Relaxed structures from a DFT study of these cases:
- tricarbonyl(1,3-cyclohexadiene)ruthenium adsorbed on a full inhibitor layer of pyridine (bound by pyridine → C5H4N* + ½ H2; 4.5 per nm²) on bare TiN(100)
- the reaction Ru(chd)(CO)3 → Ru(chd)(CO)2* + CO* (Ru(chd)(CO)3 = tricarbonyl(1,3-cyclohexadiene)ruthenium) at a full inhibitor layer of pyridine (bound by pyridine → C5H4N* + ½ H2; 4.5 per nm²) on bare TiN(100)
- the reaction Ru(chd)(CO)3 → C9H7O3Ru* + H* (by C-H scission, on the surface's metal atoms; Ru(chd)(CO)3 = tricarbonyl(1,3-cyclohexadiene)ruthenium) at a full inhibitor layer of pyridine (bound by pyridine → C5H4N* + ½ H2; 4.5 per nm²) on bare TiN(100)
- the reaction [C5H4N]* + Ru(chd)(CO)3 → [C5H4N]Ru(chd)(CO)2* + CO (Ru(chd)(CO)3 = tricarbonyl(1,3-cyclohexadiene)ruthenium) at a full inhibitor layer of pyridine (bound by pyridine → C5H4N* + ½ H2; 4.5 per nm²) on bare TiN(100)
- tricarbonyl(1,3-cyclohexadiene)ruthenium adsorbed on a full inhibitor layer of pyridine (bound by pyridine → C5H4N* + ½ H2; 4.5 per nm²), less one molecule per cell, on bare TiN(100)
- the reaction Ru(chd)(CO)3 → Ru(chd)(CO)2* + CO* (Ru(chd)(CO)3 = tricarbonyl(1,3-cyclohexadiene)ruthenium) at a full inhibitor layer of pyridine (bound by pyridine → C5H4N* + ½ H2; 4.5 per nm²), less one molecule per cell, on bare TiN(100)
- the reaction [C5H4N]* + Ru(chd)(CO)3 → [C5H4N]Ru(chd)(CO)2* + CO (Ru(chd)(CO)3 = tricarbonyl(1,3-cyclohexadiene)ruthenium) at a full inhibitor layer of pyridine (bound by pyridine → C5H4N* + ½ H2; 4.5 per nm²), less one molecule per cell, on bare TiN(100)

They can include metastable forms and reference structures, such as a clean host or a free molecule. Learned potentials proposed many of the starting structures, and made any amorphous part.

A slab (C49H40N88O3RuTi80), relaxed in r2SCAN+rVV10 with the first 80 atoms held:
261
Lattice="13.3585 0 0 0 13.3585 0 0 0 30" pbc="T T F"
N 0 0 6
N 6.679 0 6
Ti 4.676 0.668 6
Ti 11.355 0.668 6
N 2.672 1.336 6
N 9.351 1.336 6
Ti 0.668 2.004 6
Ti 7.347 2.004 6
N 5.343 2.672 6
N 12.023 2.672 6
Ti 3.34 3.34 6
Ti 10.019 3.34 6
N 1.336 4.008 6
N 8.015 4.008 6
Ti 6.011 4.676 6
Ti 12.691 4.676 6
N 4.008 5.343 6
N 10.687 5.343 6
Ti 2.004 6.011 6
Ti 8.683 6.011 6
N 0 6.679 6
N 6.679 6.679 6
Ti 4.676 7.347 6
Ti 11.355 7.347 6
N 2.672 8.015 6
N 9.351 8.015 6
Ti 0.668 8.683 6
Ti 7.347 8.683 6
N 5.343 9.351 6
N 12.023 9.351 6
Ti 3.34 10.019 6
Ti 10.019 10.019 6
N 1.336 10.687 6
N 8.015 10.687 6
Ti 6.011 11.355 6
Ti 12.691 11.355 6
N 4.008 12.023 6
N 10.687 12.023 6
Ti 2.004 12.691 6
Ti 8.683 12.691 6
Ti 0 0 8.112
Ti 6.679 0 8.112
N 4.676 0.668 8.112
N 11.355 0.668 8.112
Ti 2.672 1.336 8.112
Ti 9.351 1.336 8.112
N 0.668 2.004 8.112
N 7.347 2.004 8.112
Ti 5.343 2.672 8.112
Ti 12.023 2.672 8.112
N 3.34 3.34 8.112
N 10.019 3.34 8.112
Ti 1.336 4.008 8.112
Ti 8.015 4.008 8.112
N 6.011 4.676 8.112
N 12.691 4.676 8.112
Ti 4.008 5.343 8.112
Ti 10.687 5.343 8.112
N 2.004 6.011 8.112
N 8.683 6.011 8.112
Ti 0 6.679 8.112
Ti 6.679 6.679 8.112
N 4.676 7.347 8.112
N 11.355 7.347 8.112
Ti 2.672 8.015 8.112
Ti 9.351 8.015 8.112
N 0.668 8.683 8.112
N 7.347 8.683 8.112
Ti 5.343 9.351 8.112
Ti 12.023 9.351 8.112
N 3.34 10.019 8.112
N 10.019 10.019 8.112
Ti 1.336 10.687 8.112
Ti 8.015 10.687 8.112
N 6.011 11.355 8.112
N 12.691 11.355 8.112
Ti 4.008 12.023 8.112
Ti 10.687 12.023 8.112
N 2.004 12.691 8.112
N 8.683 12.691 8.112
Ti 4.675 0.655 10.238
Ti 11.372 0.676 10.223
N 9.35 1.338 10.249
Ti 7.328 2.003 10.228
N 5.336 2.666 10.246
N 12.028 2.681 10.247
Ti 10.023 3.353 10.232
N 8.024 4.015 10.243
Ti 6.032 4.666 10.222
Ti 12.712 4.669 10.228
N 4.003 5.328 10.247
Ti 1.976 6.006 10.224
Ti 8.661 6.039 10.227
N 6.674 6.676 10.239
N 13.355 6.683 10.242
Ti 4.683 7.34 10.228
Ti 11.366 7.372 10.248
N 2.675 8.007 10.244
Ti 0.673 8.679 10.23
Ti 7.362 8.683 10.238
Ti 3.316 10.021 10.23
Ti 10.011 10.036 10.241
N 1.331 10.686 10.242
Ti 12.688 11.348 10.237
Ti 6.025 11.374 10.247
N 4.006 12.016 10.246
N 10.683 12.033 10.242
Ti 8.672 12.674 10.235
N 6.681 0.003 10.257
N 2.671 1.321 10.266
Ti 0.666 1.993 10.253
Ti 3.328 3.299 10.252
N 1.339 3.993 10.252
N 10.689 5.358 10.252
N 9.358 8.028 10.257
N 5.341 9.355 10.254
N 12.02 9.356 10.258
N 8.012 10.684 10.258
Ti 1.994 12.698 10.251
N 13.355 13.356 10.26
N 4.686 0.662 12.235
Ti 9.358 1.355 12.235
Ti 4 5.328 12.229
Ti 10.694 5.369 12.238
N 0.674 8.674 12.218
Ti 5.334 9.34 12.241
N 12.676 11.37 12.232
N 11.337 0.729 12.262
N 0.683 1.956 12.316
N 7.389 2.044 12.266
Ti 8.033 4.03 12.349
N 5.982 4.643 12.275
N 12.686 4.725 12.273
N 2.026 5.96 12.267
N 8.715 6.043 12.281
Ti 2.687 7.997 12.349
N 7.302 8.651 12.273
N 10.044 10.042 12.326
Ti 4.014 11.995 12.35
N 1.964 12.654 12.314
Ti 6.695 0.027 12.44
Ti 5.338 2.67 12.359
Ti 12.009 2.709 12.415
N 3.338 3.324 12.446
N 10.024 3.362 12.419
Ti 1.344 3.972 12.37
Ti 0.019 6.693 12.421
Ti 6.656 6.657 12.402
N 4.671 7.329 12.403
N 11.359 7.355 12.436
Ti 9.342 8.035 12.377
Ti 12.023 9.365 12.386
N 3.34 10.007 12.409
Ti 1.341 10.672 12.417
Ti 7.993 10.684 12.432
N 6.011 11.349 12.421
Ti 10.661 12.034 12.402
N 8.678 12.708 12.41
Ti 13.32 13.352 12.398
Ti 2.684 1.285 12.468
N 5.738 2.087 14.418
N 0.653 3.664 14.434
N 7.759 4.743 14.421
C 6.98 5.878 14.444
C 0.846 7.039 14.448
N 2.113 7.562 14.398
N 12.704 9.745 14.415
C 0.592 10.301 14.436
C 11.269 12.545 14.424
N 3.778 12.586 14.396
C 3.143 0.437 14.515
C 6.474 0.928 14.47
C 12.728 3.167 14.455
N 8.896 8.657 14.461
C 8.202 9.843 14.464
N 12.525 13.087 14.471
H 4.748 10.973 15.238
H 8.857 3.324 15.439
H 4.857 3.685 15.379
H 3.841 8.147 15.356
H 11.039 9.114 15.437
C 5.451 2.785 15.52
C 8.236 4.209 15.548
H 2.322 4.32 15.452
H 9.686 7.063 15.513
C 2.847 7.733 15.501
C 12.031 9.522 15.546
C 4.237 11.908 15.453
C 13.049 0.112 15.636
H 0.692 0.518 15.6
C 1.315 3.925 15.562
C 9.144 8.002 15.601
H 9.544 12.028 15.571
C 10.535 12.461 15.608
C 7.011 0.579 15.715
H 11.103 2.635 15.749
C 12.116 3.024 15.702
C 6.584 6.36 15.694
C 0.32 6.763 15.711
H 5.949 7.239 15.737
C 7.697 10.292 15.69
C 1.156 10.575 15.683
H 2.144 11.006 15.726
H 7.089 11.189 15.704
C 2.967 0.911 15.82
H 12.67 6.37 15.784
H 7.665 13.077 15.778
H 2.481 1.867 15.968
C 12.364 0.015 16.837
C 5.897 2.412 16.775
C 0.759 3.725 16.816
C 7.925 4.717 16.8
C 2.371 7.423 16.763
C 8.747 8.477 16.84
C 12.549 9.798 16.796
C 4.071 12.355 16.75
C 11.071 12.876 16.821
C 3.407 0.204 16.931
C 6.726 1.303 16.865
C 12.804 3.285 16.883
C 7.044 5.787 16.874
C 1.067 6.952 16.865
C 7.982 9.635 16.882
C 0.471 10.329 16.863
H 5.634 3.006 17.64
H 2.997 7.576 17.633
H 4.453 11.775 17.581
H 1.346 3.937 17.702
H 8.32 4.241 17.687
H 8.994 7.921 17.734
H 11.952 9.603 17.678
H 10.493 12.799 17.736
H 12.845 0.343 17.751
H 7.145 1.003 17.821
H 12.326 3.129 17.844
H 6.743 6.185 17.838
O 11.098 6.344 17.782
H 0.638 6.727 17.836
H 7.613 10.019 17.828
H 0.929 10.56 17.82
H 3.256 0.605 17.929
C 10.841 5.686 18.682
O 9.814 1.955 18.77
C 10.053 2.956 19.273
H 13.342 4.362 19.697
Ru 10.505 4.563 20.195
H 12.845 1.997 20.267
C 8.731 5.239 20.432
C 12.658 4.111 20.502
O 7.659 5.626 20.563
C 12.822 2.723 21.083
H 12.648 6.202 21.25
C 12.261 5.196 21.352
H 0.437 2.653 21.583
H 11.148 1.504 21.752
C 11.685 2.401 22.066
C 10.709 3.556 22.17
C 11.209 4.896 22.249
H 9.801 3.347 22.726
H 10.752 5.665 22.86
H 12.09 2.185 23.062

A slab (C49H40N88O3RuTi80), relaxed in r2SCAN+rVV10 with the first 80 atoms held:
261
Lattice="13.3585 0 0 0 13.3585 0 0 0 30" pbc="T T F"
N 0 0 6
N 6.679 0 6
Ti 4.676 0.668 6
Ti 11.355 0.668 6
N 2.672 1.336 6
N 9.351 1.336 6
Ti 0.668 2.004 6
Ti 7.347 2.004 6
N 5.343 2.672 6
N 12.023 2.672 6
Ti 3.34 3.34 6
Ti 10.019 3.34 6
N 1.336 4.008 6
N 8.015 4.008 6
Ti 6.011 4.676 6
Ti 12.691 4.676 6
N 4.008 5.343 6
N 10.687 5.343 6
Ti 2.004 6.011 6
Ti 8.683 6.011 6
N 0 6.679 6
N 6.679 6.679 6
Ti 4.676 7.347 6
Ti 11.355 7.347 6
N 2.672 8.015 6
N 9.351 8.015 6
Ti 0.668 8.683 6
Ti 7.347 8.683 6
N 5.343 9.351 6
N 12.023 9.351 6
Ti 3.34 10.019 6
Ti 10.019 10.019 6
N 1.336 10.687 6
N 8.015 10.687 6
Ti 6.011 11.355 6
Ti 12.691 11.355 6
N 4.008 12.023 6
N 10.687 12.023 6
Ti 2.004 12.691 6
Ti 8.683 12.691 6
Ti 0 0 8.112
Ti 6.679 0 8.112
N 4.676 0.668 8.112
N 11.355 0.668 8.112
Ti 2.672 1.336 8.112
Ti 9.351 1.336 8.112
N 0.668 2.004 8.112
N 7.347 2.004 8.112
Ti 5.343 2.672 8.112
Ti 12.023 2.672 8.112
N 3.34 3.34 8.112
N 10.019 3.34 8.112
Ti 1.336 4.008 8.112
Ti 8.015 4.008 8.112
N 6.011 4.676 8.112
N 12.691 4.676 8.112
Ti 4.008 5.343 8.112
Ti 10.687 5.343 8.112
N 2.004 6.011 8.112
N 8.683 6.011 8.112
Ti 0 6.679 8.112
Ti 6.679 6.679 8.112
N 4.676 7.347 8.112
N 11.355 7.347 8.112
Ti 2.672 8.015 8.112
Ti 9.351 8.015 8.112
N 0.668 8.683 8.112
N 7.347 8.683 8.112
Ti 5.343 9.351 8.112
Ti 12.023 9.351 8.112
N 3.34 10.019 8.112
N 10.019 10.019 8.112
Ti 1.336 10.687 8.112
Ti 8.015 10.687 8.112
N 6.011 11.355 8.112
N 12.691 11.355 8.112
Ti 4.008 12.023 8.112
Ti 10.687 12.023 8.112
N 2.004 12.691 8.112
N 8.683 12.691 8.112
Ti 4.676 0.655 10.238
Ti 11.372 0.675 10.222
N 9.349 1.338 10.249
Ti 7.328 2.002 10.227
N 5.336 2.666 10.244
N 12.028 2.681 10.245
Ti 10.023 3.353 10.231
N 8.023 4.014 10.242
Ti 6.032 4.667 10.221
Ti 12.713 4.67 10.228
N 4.003 5.328 10.248
Ti 1.976 6.006 10.225
Ti 8.661 6.039 10.225
N 6.674 6.676 10.241
N 13.355 6.683 10.243
Ti 4.683 7.339 10.229
Ti 11.367 7.373 10.248
N 2.675 8.007 10.244
Ti 0.673 8.679 10.229
Ti 7.362 8.683 10.239
Ti 3.317 10.02 10.231
Ti 10.01 10.037 10.24
N 1.331 10.686 10.24
Ti 12.688 11.348 10.235
N 4.006 12.016 10.247
N 10.683 12.034 10.241
Ti 8.67 12.673 10.236
N 6.681 0.002 10.259
N 2.671 1.321 10.266
Ti 0.666 1.993 10.254
Ti 3.327 3.3 10.252
N 1.339 3.993 10.255
N 10.69 5.358 10.251
N 9.358 8.028 10.254
N 5.341 9.355 10.255
N 12.02 9.357 10.259
N 8.011 10.684 10.261
Ti 6.025 11.373 10.25
Ti 1.995 12.698 10.25
N 13.356 13.356 10.261
N 4.685 0.663 12.234
Ti 9.357 1.357 12.235
Ti 4.001 5.327 12.23
Ti 10.695 5.366 12.236
N 0.671 8.673 12.218
Ti 5.334 9.339 12.243
N 12.676 11.372 12.232
N 11.339 0.731 12.259
N 0.684 1.956 12.317
N 7.389 2.042 12.267
Ti 8.033 4.03 12.347
N 5.982 4.643 12.275
N 12.685 4.726 12.271
N 2.023 5.961 12.272
N 8.716 6.042 12.279
Ti 2.685 7.992 12.349
N 7.304 8.651 12.276
N 10.046 10.044 12.322
N 1.965 12.653 12.313
Ti 6.694 0.028 12.445
Ti 5.338 2.67 12.355
Ti 12.011 2.704 12.409
N 3.337 3.325 12.445
N 10.024 3.361 12.416
Ti 1.342 3.977 12.375
Ti 0.013 6.699 12.424
Ti 6.657 6.656 12.406
N 4.671 7.328 12.405
N 11.359 7.355 12.435
Ti 9.349 8.031 12.369
Ti 12.022 9.374 12.388
N 3.34 10.006 12.409
Ti 1.348 10.665 12.409
Ti 7.996 10.68 12.439
N 6.012 11.348 12.425
Ti 4.015 11.998 12.352
Ti 10.657 12.04 12.397
N 8.677 12.708 12.41
Ti 13.322 13.344 12.401
Ti 2.681 1.287 12.467
N 5.729 2.099 14.412
C 12.718 3.162 14.445
N 0.638 3.67 14.444
N 7.766 4.734 14.419
C 6.987 5.868 14.45
N 2.101 7.57 14.397
N 8.932 8.639 14.443
N 12.695 9.799 14.425
C 0.609 10.292 14.425
N 3.781 12.595 14.397
C 11.235 12.581 14.417
C 3.136 0.441 14.513
C 6.454 0.934 14.477
C 0.829 7.061 14.459
C 8.237 9.826 14.473
N 12.51 13.078 14.482
H 4.772 10.999 15.247
H 3.843 8.148 15.334
H 8.869 3.31 15.421
H 4.846 3.708 15.352
C 5.432 2.805 15.506
C 8.249 4.194 15.541
H 2.277 4.349 15.496
H 9.731 7.022 15.45
C 2.846 7.747 15.492
H 10.972 9.39 15.471
C 4.243 11.925 15.459
H 9.455 12.181 15.521
H 0.684 0.45 15.641
C 1.273 3.94 15.585
C 9.192 7.961 15.566
C 11.999 9.711 15.562
C 10.464 12.568 15.581
C 13.022 0.092 15.657
C 6.956 0.579 15.734
H 11.08 2.598 15.703
C 12.087 3.001 15.679
C 6.596 6.341 15.704
C 0.307 6.813 15.732
C 7.756 10.255 15.716
C 1.201 10.571 15.657
H 2.221 10.924 15.678
C 2.943 0.913 15.816
H 12.651 6.433 15.817
H 5.958 7.218 15.757
H 7.151 11.154 15.756
H 7.586 13.061 15.817
H 2.447 1.865 15.959
C 12.303 0.048 16.842
C 5.856 2.435 16.769
C 0.699 3.728 16.83
C 7.945 4.695 16.798
C 2.378 7.453 16.76
C 8.8 8.406 16.817
C 12.532 10.044 16.793
C 0.499 10.451 16.844
C 4.059 12.369 16.754
C 10.983 12.987 16.799
C 3.378 0.209 16.931
C 6.663 1.312 16.877
C 12.751 3.263 16.873
C 7.063 5.763 16.88
C 1.07 6.997 16.877
C 8.048 9.57 16.891
H 5.587 3.036 17.628
H 3.014 7.6 17.625
H 4.443 11.794 17.588
H 1.262 3.95 17.729
H 8.345 4.214 17.682
H 9.041 7.827 17.697
H 11.902 10.021 17.674
H 10.378 12.959 17.7
H 12.778 0.363 17.763
H 7.053 1.004 17.842
H 12.259 3.085 17.824
H 6.767 6.158 17.846
H 7.69 9.935 17.849
H 0.968 10.711 17.789
H 3.212 0.605 17.928
H 0.657 6.773 17.854
H 11.991 5.457 18.044
H 11.365 7.941 17.95
H 10.272 5.728 18.154
C 11.212 5.876 18.691
C 11.466 7.355 18.857
H 13.11 8.649 19.589
O 9.991 10.933 19.667
C 12.461 7.802 19.784
C 11.192 5.162 20.049
H 11.958 4.378 20.085
C 10.187 9.879 20.074
H 10.235 4.66 20.21
O 7.773 6.844 20.169
C 8.776 7.358 20.384
Ru 10.495 8.103 20.719
C 12.446 7.147 21.038
C 11.438 6.138 21.182
H 13.079 7.473 21.854
H 11.301 5.736 22.181
C 10.224 8.627 22.541
O 10.063 8.906 23.641

A slab (C40H32N88Ti80), relaxed in r2SCAN+rVV10 with the first 80 atoms held:
240
Lattice="13.3585 0 0 0 13.3585 0 0 0 25" pbc="T T F"
N 0 0 6
N 6.679 0 6
Ti 4.676 0.668 6
Ti 11.355 0.668 6
N 2.672 1.336 6
N 9.351 1.336 6
Ti 0.668 2.004 6
Ti 7.347 2.004 6
N 5.343 2.672 6
N 12.023 2.672 6
Ti 3.34 3.34 6
Ti 10.019 3.34 6
N 1.336 4.008 6
N 8.015 4.008 6
Ti 6.011 4.676 6
Ti 12.691 4.676 6
N 4.008 5.343 6
N 10.687 5.343 6
Ti 2.004 6.011 6
Ti 8.683 6.011 6
N 0 6.679 6
N 6.679 6.679 6
Ti 4.676 7.347 6
Ti 11.355 7.347 6
N 2.672 8.015 6
N 9.351 8.015 6
Ti 0.668 8.683 6
Ti 7.347 8.683 6
N 5.343 9.351 6
N 12.023 9.351 6
Ti 3.34 10.019 6
Ti 10.019 10.019 6
N 1.336 10.687 6
N 8.015 10.687 6
Ti 6.011 11.355 6
Ti 12.691 11.355 6
N 4.008 12.023 6
N 10.687 12.023 6
Ti 2.004 12.691 6
Ti 8.683 12.691 6
Ti 0 0 8.112
Ti 6.679 0 8.112
N 4.676 0.668 8.112
N 11.355 0.668 8.112
Ti 2.672 1.336 8.112
Ti 9.351 1.336 8.112
N 0.668 2.004 8.112
N 7.347 2.004 8.112
Ti 5.343 2.672 8.112
Ti 12.023 2.672 8.112
N 3.34 3.34 8.112
N 10.019 3.34 8.112
Ti 1.336 4.008 8.112
Ti 8.015 4.008 8.112
N 6.011 4.676 8.112
N 12.691 4.676 8.112
Ti 4.008 5.343 8.112
Ti 10.687 5.343 8.112
N 2.004 6.011 8.112
N 8.683 6.011 8.112
Ti 0 6.679 8.112
Ti 6.679 6.679 8.112
N 4.676 7.347 8.112
N 11.355 7.347 8.112
Ti 2.672 8.015 8.112
Ti 9.351 8.015 8.112
N 0.668 8.683 8.112
N 7.347 8.683 8.112
Ti 5.343 9.351 8.112
Ti 12.023 9.351 8.112
N 3.34 10.019 8.112
N 10.019 10.019 8.112
Ti 1.336 10.687 8.112
Ti 8.015 10.687 8.112
N 6.011 11.355 8.112
N 12.691 11.355 8.112
Ti 4.008 12.023 8.112
Ti 10.687 12.023 8.112
N 2.004 12.691 8.112
N 8.683 12.691 8.112
Ti 4.676 0.655 10.238
Ti 11.372 0.675 10.222
N 9.349 1.337 10.248
Ti 7.328 2.002 10.227
N 5.336 2.666 10.244
N 12.028 2.681 10.246
Ti 10.023 3.353 10.231
N 8.023 4.014 10.24
Ti 6.032 4.667 10.221
Ti 12.713 4.67 10.228
N 4.002 5.328 10.248
Ti 1.976 6.007 10.225
Ti 8.661 6.039 10.225
N 6.674 6.676 10.242
N 13.355 6.683 10.243
Ti 4.683 7.34 10.229
Ti 11.367 7.373 10.248
N 2.675 8.007 10.246
Ti 0.674 8.68 10.229
Ti 7.361 8.683 10.24
Ti 3.317 10.02 10.231
Ti 10.01 10.037 10.241
N 1.332 10.686 10.241
Ti 12.688 11.348 10.235
N 4.007 12.016 10.248
N 10.683 12.033 10.242
Ti 8.67 12.672 10.236
N 6.681 0.001 10.258
N 2.671 1.322 10.265
Ti 0.666 1.994 10.254
Ti 3.327 3.3 10.252
N 1.339 3.993 10.255
N 10.69 5.358 10.251
N 9.358 8.028 10.253
N 5.341 9.354 10.255
N 12.02 9.357 10.259
N 8.011 10.684 10.263
Ti 6.025 11.373 10.251
Ti 1.995 12.699 10.25
N 13.356 13.356 10.259
N 4.686 0.663 12.234
Ti 9.357 1.356 12.234
Ti 4 5.327 12.23
Ti 10.694 5.366 12.236
N 0.673 8.677 12.219
Ti 5.333 9.339 12.244
N 12.676 11.374 12.231
N 11.338 0.73 12.259
N 0.683 1.957 12.317
N 7.389 2.042 12.266
Ti 8.032 4.029 12.344
N 5.982 4.643 12.275
N 12.685 4.726 12.272
N 2.023 5.96 12.271
N 8.716 6.041 12.279
N 7.303 8.651 12.276
N 10.046 10.042 12.325
N 1.965 12.655 12.313
Ti 6.695 0.027 12.443
Ti 5.338 2.67 12.355
Ti 12.011 2.703 12.411
N 3.337 3.325 12.445
N 10.024 3.361 12.416
Ti 1.342 3.975 12.376
Ti 0.013 6.698 12.421
Ti 6.656 6.655 12.408
N 4.67 7.327 12.406
N 11.359 7.355 12.434
Ti 2.685 7.992 12.351
Ti 9.347 8.029 12.368
Ti 12.023 9.376 12.387
N 3.34 10.007 12.41
Ti 1.348 10.669 12.413
Ti 7.995 10.676 12.445
N 6.012 11.347 12.426
Ti 4.015 11.999 12.354
Ti 10.658 12.039 12.4
N 8.677 12.707 12.412
Ti 13.322 13.346 12.397
Ti 2.682 1.289 12.465
N 5.736 2.099 14.412
C 12.712 3.175 14.448
N 0.637 3.669 14.446
N 7.766 4.731 14.413
N 2.102 7.563 14.401
N 8.931 8.624 14.442
N 12.7 9.795 14.416
C 0.604 10.313 14.433
N 3.778 12.601 14.399
C 11.252 12.573 14.42
C 3.138 0.45 14.511
C 6.459 0.934 14.474
C 6.994 5.869 14.455
C 0.826 7.063 14.454
C 8.243 9.815 14.485
N 12.517 13.093 14.474
H 4.763 11.005 15.256
H 8.887 3.307 15.393
H 4.868 3.715 15.354
H 9.76 7.012 15.431
H 3.839 8.132 15.354
H 10.996 9.287 15.441
C 5.454 2.812 15.505
C 8.277 4.196 15.524
H 2.274 4.356 15.497
C 2.835 7.744 15.503
C 12.009 9.64 15.548
C 4.24 11.935 15.463
H 9.493 12.136 15.546
C 13.03 0.134 15.639
H 0.683 0.516 15.611
C 1.262 3.967 15.587
C 9.23 7.953 15.56
C 10.494 12.545 15.592
C 6.977 0.583 15.726
H 11.046 2.692 15.703
C 12.06 3.076 15.679
C 6.638 6.352 15.717
C 0.286 6.836 15.722
C 7.811 10.253 15.742
C 1.176 10.584 15.676
H 2.181 10.974 15.715
C 2.954 0.933 15.811
H 12.625 6.467 15.8
H 6.007 7.232 15.782
H 7.209 11.153 15.8
H 7.607 13.066 15.803
H 2.462 1.889 15.95
C 12.323 0.085 16.831
C 5.895 2.448 16.764
C 0.664 3.819 16.829
C 8.017 4.71 16.785
C 2.346 7.474 16.77
C 8.904 8.418 16.823
C 12.532 9.925 16.794
C 4.063 12.389 16.756
C 11.016 12.984 16.802
C 3.39 0.234 16.928
C 6.7 1.323 16.868
C 12.704 3.39 16.871
C 7.14 5.781 16.882
C 1.031 7.039 16.876
C 8.158 9.586 16.912
C 0.479 10.39 16.858
H 5.642 3.056 17.623
H 2.971 7.632 17.64
H 4.446 11.817 17.592
H 12.796 0.426 17.744
H 1.215 4.073 17.726
H 8.454 4.242 17.659
H 9.197 7.852 17.698
H 11.917 9.792 17.676
H 10.418 12.949 17.709
H 7.103 1.021 17.831
H 12.189 3.285 17.82
H 0.942 10.621 17.813
H 3.231 0.638 17.924
H 6.875 6.189 17.853
H 0.593 6.848 17.85
H 7.849 9.971 17.879
